Relaxed structures: Fm-3m Cu(110) on R-3 ZnPtF6(01-12)

6 cells of Cu(110) on 2 of ZnPtF6(01-12), with [1-10] along [2-1-10]; the film is strained by +0.6% and −3.2% in the plane and +0.7% along its normal. The learned potential PET-MAD placed the film on the substrate, for up to three pairs of terminations. DFT then relaxed up to 6 Å on each side of the interface, with the rest of the substrate held and the rest of the film rigid, and the same atoms of each slab alone.

The interface (Cu60F60Pt10Zn10), relaxed in r2SCAN+rVV10:
140
Lattice="4.8846 0 0 0 10.7705 0 0 0 44.8" pbc="T T F"
F 3.167 4.907 6.998
F 3.167 10.292 6.998
F 0.874 0.302 8.17
F 1.583 2.999 8.15
F 0.874 5.687 8.17
F 1.583 8.384 8.15
Pt 2.44 4.661 8.724
Pt 2.44 10.046 8.724
Zn 0.079 1.945 8.909
Zn 0.079 7.33 8.909
F 3.281 0.951 9.278
F 4.012 3.636 9.253
F 3.281 6.336 9.278
F 4.012 9.021 9.253
F 1.676 4.379 10.545
F 1.676 9.764 10.545
F 0.845 1.685 10.695
F 0.845 7.071 10.695
F 3.326 2.418 11.82
F 4.087 5.148 11.838
F 3.326 7.803 11.82
F 4.087 10.534 11.838
Pt 0.007 1.435 12.438
Zn 2.434 4.13 12.395
Pt 0.007 6.82 12.438
Zn 2.434 9.515 12.395
F 1.589 0.464 13.013
F 0.797 3.119 12.998
F 1.589 5.849 13.013
F 0.797 8.504 12.998
F 4.093 1.187 14.189
F 4.093 6.572 14.189
F 3.234 3.893 14.257
F 3.234 9.278 14.257
F 1.645 1.961 15.449
F 0.853 4.616 15.434
F 1.645 7.346 15.449
F 0.853 10.001 15.434
Zn 0 0.955 16.025
Pt 2.442 3.647 16.025
Zn 0 6.34 16.025
Pt 2.442 9.033 16.025
F 4.031 2.679 16.616
F 3.24 5.334 16.602
F 4.031 8.064 16.616
F 3.24 10.719 16.602
F 1.651 3.402 17.793
F 1.651 8.787 17.793
F 0.791 0.723 17.861
F 0.791 6.108 17.861
F 3.296 1.446 19.038
F 3.296 6.831 19.038
F 4.087 4.176 19.052
F 4.087 9.561 19.052
Pt 4.878 0.476 19.611
Zn 2.451 3.154 19.641
Pt 0.003 5.85 19.626
Zn 2.441 8.552 19.608
F 0.785 2.159 20.173
F 1.567 4.866 20.226
F 0.818 7.52 20.19
F 1.57 10.267 20.191
F 4.07 0.223 21.368
F 3.243 2.97 21.433
F 4.192 5.555 21.438
F 3.301 8.266 21.375
F 0.892 8.91 22.542
F 1.595 0.983 22.554
F 1.729 6.264 22.573
Zn 0.054 10.664 23.086
Pt 2.486 7.974 23.151
Pt 2.724 2.434 23.251
Zn 0.114 5.328 23.257
F 3.243 9.675 23.74
F 4.053 6.997 23.874
F 3.779 3.963 23.994
F 1.208 4.843 24.807
F 0.498 10.594 24.924
F 1.718 7.732 24.979
F 2.271 1.964 25.121
Cu 0.498 4.309 26.548
Cu 2.945 4.323 26.451
Cu 2.96 0.722 26.561
Cu 0.504 0.75 26.595
Cu 0.46 7.925 26.581
Cu 2.945 7.922 26.629
Cu 4.17 6.1 27.749
Cu 1.732 2.543 27.814
Cu 4.181 2.551 27.769
Cu 1.735 6.1 27.798
Cu 1.741 9.717 27.824
Cu 4.169 9.715 27.799
Cu 0.529 0.744 29.042
Cu 2.977 0.747 29.033
Cu 0.523 4.329 29.033
Cu 2.969 4.323 29
Cu 0.531 7.903 29.032
Cu 2.976 7.9 29.057
Cu 1.768 2.536 30.33
Cu 4.202 2.536 30.325
Cu 1.762 6.111 30.322
Cu 4.205 6.11 30.315
Cu 1.762 9.705 30.331
Cu 4.21 9.706 30.328
Cu 0.549 0.737 31.571
Cu 2.991 0.729 31.568
Cu 0.549 4.321 31.575
Cu 2.992 4.327 31.569
Cu 0.549 7.906 31.576
Cu 2.992 7.909 31.576
Cu 1.772 2.526 32.855
Cu 4.215 2.526 32.855
Cu 1.772 6.117 32.855
Cu 4.215 6.117 32.855
Cu 1.772 9.707 32.855
Cu 4.215 9.707 32.855
Cu 0.552 0.731 34.102
Cu 2.994 0.731 34.102
Cu 0.552 4.321 34.102
Cu 2.994 4.321 34.102
Cu 0.552 7.912 34.102
Cu 2.994 7.912 34.102
Cu 1.778 2.527 35.345
Cu 4.22 2.527 35.345
Cu 1.778 6.117 35.345
Cu 4.22 6.117 35.345
Cu 1.778 9.707 35.345
Cu 4.22 9.707 35.345
Cu 0.556 0.73 36.643
Cu 2.998 0.73 36.643
Cu 0.556 4.32 36.643
Cu 2.998 4.32 36.643
Cu 0.556 7.91 36.643
Cu 2.998 7.91 36.643
Cu 1.776 2.524 37.792
Cu 4.219 2.524 37.792
Cu 1.776 6.115 37.792
Cu 4.219 6.115 37.792
Cu 1.776 9.705 37.792
Cu 4.219 9.705 37.792

The strained slab of Fm-3m Cu(110) alone (Cu60), relaxed in r2SCAN+rVV10:
60
Lattice="4.8846 0 0 0 10.7705 0 0 0 25.6" pbc="T T F"
Cu 0.635 0.691 7.166
Cu 3.077 0.691 7.166
Cu 0.635 4.282 7.166
Cu 3.077 4.282 7.166
Cu 0.635 7.872 7.166
Cu 3.078 7.872 7.166
Cu 1.855 2.486 8.31
Cu 4.298 2.486 8.31
Cu 1.855 6.077 8.311
Cu 4.298 6.077 8.311
Cu 1.856 9.666 8.311
Cu 4.298 9.667 8.311
Cu 0.633 0.692 9.633
Cu 3.075 0.691 9.633
Cu 0.633 4.281 9.633
Cu 3.075 4.281 9.633
Cu 0.632 7.872 9.634
Cu 3.074 7.872 9.634
Cu 1.852 2.487 10.882
Cu 4.294 2.487 10.882
Cu 1.851 6.076 10.882
Cu 4.294 6.076 10.882
Cu 1.851 9.667 10.882
Cu 4.293 9.667 10.882
Cu 0.626 0.691 12.159
Cu 3.069 0.692 12.158
Cu 0.627 4.282 12.159
Cu 3.069 4.281 12.159
Cu 0.627 7.872 12.158
Cu 3.069 7.872 12.159
Cu 1.845 2.487 13.428
Cu 4.287 2.487 13.428
Cu 1.845 6.077 13.428
Cu 4.287 6.077 13.428
Cu 1.845 9.667 13.428
Cu 4.287 9.667 13.428
Cu 0.625 0.691 14.675
Cu 3.067 0.691 14.675
Cu 0.625 4.282 14.675
Cu 3.067 4.282 14.675
Cu 0.625 7.872 14.675
Cu 3.067 7.872 14.675
Cu 1.851 2.487 15.919
Cu 4.293 2.487 15.919
Cu 1.851 6.077 15.919
Cu 4.293 6.077 15.919
Cu 1.851 9.667 15.919
Cu 4.293 9.667 15.919
Cu 0.628 0.69 17.216
Cu 3.071 0.69 17.216
Cu 0.628 4.28 17.216
Cu 3.071 4.28 17.216
Cu 0.628 7.87 17.216
Cu 3.071 7.87 17.216
Cu 1.849 2.484 18.365
Cu 4.292 2.484 18.365
Cu 1.849 6.075 18.365
Cu 4.292 6.075 18.365
Cu 1.849 9.665 18.365
Cu 4.292 9.665 18.365
